Relaxed structures: Ra2GeO4

Films of Ra2GeO4 were cut with (001) or (100) faces. Each has the bulk's composition, and bare surfaces. Indices refer to the conventional cell of the ordered crystal (I4/mmm). The in-plane lattice was held at the bulk's, and all atoms relaxed.

Ra2GeO4 (I4/mmm), relaxed in PBEsol:
{"group": "I4/mmm", "cell": {"a": 4.052, "c": 13.348}, "sites": [["Ge", "2a", 0, 0, 0], ["O", "4c", 0, 0.5, 0], ["O", "4e", 0, 0, 0.1395], ["Ra", "4e", 0, 0, 0.3566]]}

Ra2GeO4 (I4/mmm), relaxed in r2SCAN:
{"group": "I4/mmm", "cell": {"a": 4.07, "c": 13.484}, "sites": [["Ge", "2a", 0, 0, 0], ["O", "4c", 0, 0.5, 0], ["O", "4e", 0, 0, 0.1372], ["Ra", "4e", 0, 0, 0.3569]]}

Ra2GeO4 (I4/mmm), relaxed in r2SCAN+D3(BJ):
{"group": "I4/mmm", "cell": {"a": 4.053, "c": 13.435}, "sites": [["Ge", "2a", 0, 0, 0], ["O", "4c", 0, 0.5, 0], ["O", "4e", 0, 0, 0.1377], ["Ra", "4e", 0, 0, 0.3562]]}

The (001) surface of Ra2GeO4 (I4/mmm), 13.3 Å film, relaxed in HSE06:
14
Lattice="4.0537 0 0 0 4.0537 0 0 0 23.5011" pbc="T T F"
Ra 0 0 6.459
O 2.027 2.027 6.546
O 2.027 0 8.374
O 0 2.027 8.374
Ge 2.027 2.027 8.375
O 2.027 2.027 10.221
Ra 0 0 10.295
Ra 2.027 2.027 13.206
O 0 0 13.28
Ge 0 0 15.126
O 2.027 0 15.127
O 0 2.027 15.127
O 0 0 16.955
Ra 2.027 2.027 17.042

The (001) surface of Ra2GeO4 (I4/mmm), 13.3 Å film, relaxed in PBEsol:
14
Lattice="4.0518 0 0 0 4.0518 0 0 0 23.5011" pbc="T T F"
Ra 0 0 6.504
O 2.026 2.026 6.569
O 2.026 0 8.41
O 0 2.026 8.41
Ge 2.026 2.026 8.412
Ra 0 0 10.329
O 2.026 2.026 10.277
O 0 0 13.224
Ra 2.026 2.026 13.172
Ge 0 0 15.089
O 2.026 0 15.091
O 0 2.026 15.091
O 0 0 16.932
Ra 2.026 2.026 16.998

The (001) surface of Ra2GeO4 (I4/mmm), 13.3 Å film, relaxed in r2SCAN:
14
Lattice="4.0692 0 0 0 4.0692 0 0 0 23.5011" pbc="T T F"
Ra 0 0 6.449
O 2.035 2.035 6.543
O 2.035 0 8.376
O 0 2.035 8.376
Ge 2.035 2.035 8.376
O 2.035 2.035 10.229
Ra 0 0 10.31
Ra 2.035 2.035 13.191
O 0 0 13.272
Ge 0 0 15.125
O 2.035 0 15.125
O 0 2.035 15.125
O 0 0 16.958
Ra 2.035 2.035 17.052

The (001) surface of Ra2GeO4 (I4/mmm), 13.3 Å film, relaxed in r2SCAN+D3(BJ):
14
Lattice="4.0534 0 0 0 4.0534 0 0 0 23.5011" pbc="T T F"
Ra 0 0 6.453
O 2.027 2.027 6.55
O 2.027 0 8.385
O 0 2.027 8.385
Ge 2.027 2.027 8.385
O 2.027 2.027 10.239
Ra 0 0 10.322
Ra 2.027 2.027 13.179
O 0 0 13.262
Ge 0 0 15.116
O 2.027 0 15.116
O 0 2.027 15.116
O 0 0 16.951
Ra 2.027 2.027 17.048

The (100) surface of Ra2GeO4 (I4/mmm), 10.1 Å film, relaxed in HSE06:
35
Lattice="13.5136 0 0 0 4.0537 0 0 0 21.1032" pbc="T T F"
O 0 0 6.439
Ra 2.046 2.027 6.516
O 4.958 2.027 6.532
O 8.556 2.027 6.532
Ra 11.468 2.027 6.516
Ge 6.757 2.027 6.742
O 6.757 0 6.757
Ge 0 0 8.34
O 1.859 0 8.393
O 11.655 0 8.393
O 0 2.027 8.415
Ra 4.838 0 8.524
Ra 8.676 0 8.524
O 6.757 2.027 8.634
O 0 0 10.552
O 6.757 0 10.552
Ra 1.881 2.027 10.552
O 4.871 2.027 10.552
Ge 6.757 2.027 10.552
O 8.643 2.027 10.552
Ra 11.633 2.027 10.552
O 6.757 2.027 12.469
Ra 4.838 0 12.579
Ra 8.676 0 12.579
O 1.859 0 12.71
O 11.655 0 12.71
O 0 2.027 12.688
Ge 0 0 12.764
O 6.757 0 14.346
Ge 6.757 2.027 14.361
Ra 2.046 2.027 14.588
O 4.958 2.027 14.572
O 8.556 2.027 14.572
Ra 11.468 2.027 14.588
O 0 0 14.664

The (100) surface of Ra2GeO4 (I4/mmm), 10.1 Å film, relaxed in PBEsol:
35
Lattice="13.3481 0 0 0 4.0518 0 0 0 21.1032" pbc="T T F"
O 0 0 6.469
Ra 2.022 2.026 6.538
O 4.851 2.026 6.539
O 8.497 2.026 6.539
Ra 11.326 2.026 6.538
O 6.674 0 6.73
Ge 6.674 2.026 6.717
Ge 0 0 8.388
O 1.879 0 8.424
O 11.469 0 8.424
O 0 2.026 8.449
Ra 4.765 0 8.523
Ra 8.583 0 8.523
O 6.674 2.026 8.624
O 0 0 10.552
O 6.674 0 10.552
Ra 1.901 2.026 10.552
O 4.776 2.026 10.552
Ge 6.674 2.026 10.552
O 8.572 2.026 10.552
Ra 11.447 2.026 10.552
O 6.674 2.026 12.479
Ra 4.765 0 12.58
Ra 8.583 0 12.58
Ge 0 0 12.715
O 1.879 0 12.68
O 11.469 0 12.68
O 0 2.026 12.654
O 6.674 0 14.373
Ge 6.674 2.026 14.386
O 0 0 14.634
Ra 2.022 2.026 14.565
O 4.851 2.026 14.564
O 8.497 2.026 14.564
Ra 11.326 2.026 14.565

The (100) surface of Ra2GeO4 (I4/mmm), 10.1 Å film, relaxed in r2SCAN:
35
Lattice="13.4982 0 0 0 4.0692 0 0 0 21.1032" pbc="T T F"
O 0 0 6.436
Ra 2.05 2.035 6.496
O 4.943 2.035 6.517
O 8.555 2.035 6.517
Ra 11.448 2.035 6.496
O 6.749 0 6.748
Ge 6.749 2.035 6.729
Ge 0 0 8.344
O 1.866 0 8.395
O 11.632 0 8.395
O 0 2.035 8.414
Ra 4.816 0 8.52
Ra 8.682 0 8.52
O 6.749 2.035 8.625
O 0 0 10.552
O 6.749 0 10.552
Ra 1.897 2.035 10.552
O 4.862 2.035 10.552
Ge 6.749 2.035 10.552
O 8.637 2.035 10.552
Ra 11.601 2.035 10.552
O 6.749 2.035 12.479
Ra 4.816 0 12.583
Ra 8.682 0 12.583
O 1.866 0 12.709
O 11.632 0 12.709
O 0 2.035 12.689
Ge 0 0 12.759
O 6.749 0 14.355
Ge 6.749 2.035 14.374
Ra 2.05 2.035 14.607
O 4.943 2.035 14.586
O 8.555 2.035 14.586
Ra 11.448 2.035 14.607
O 0 0 14.667

The (100) surface of Ra2GeO4 (I4/mmm), 10.1 Å film, relaxed in r2SCAN+D3(BJ):
35
Lattice="13.4313 0 0 0 4.0534 0 0 0 21.1032" pbc="T T F"
O 0 0 6.436
Ra 2.047 2.027 6.49
O 4.909 2.027 6.516
O 8.522 2.027 6.516
Ra 11.384 2.027 6.49
O 6.716 0 6.744
Ge 6.716 2.027 6.728
Ge 0 0 8.343
O 1.865 0 8.396
O 11.566 0 8.396
O 0 2.027 8.416
Ra 4.784 0 8.524
Ra 8.647 0 8.524
O 6.716 2.027 8.624
O 0 0 10.552
O 6.716 0 10.552
Ra 1.892 2.027 10.552
O 4.83 2.027 10.552
Ge 6.716 2.027 10.552
O 8.601 2.027 10.552
Ra 11.539 2.027 10.552
O 6.716 2.027 12.479
Ra 4.784 0 12.579
Ra 8.647 0 12.579
O 1.865 0 12.708
O 11.566 0 12.708
O 0 2.027 12.687
Ge 0 0 12.76
O 6.716 0 14.359
Ge 6.716 2.027 14.375
Ra 2.047 2.027 14.613
O 4.909 2.027 14.587
O 8.522 2.027 14.587
Ra 11.384 2.027 14.613
O 0 0 14.667
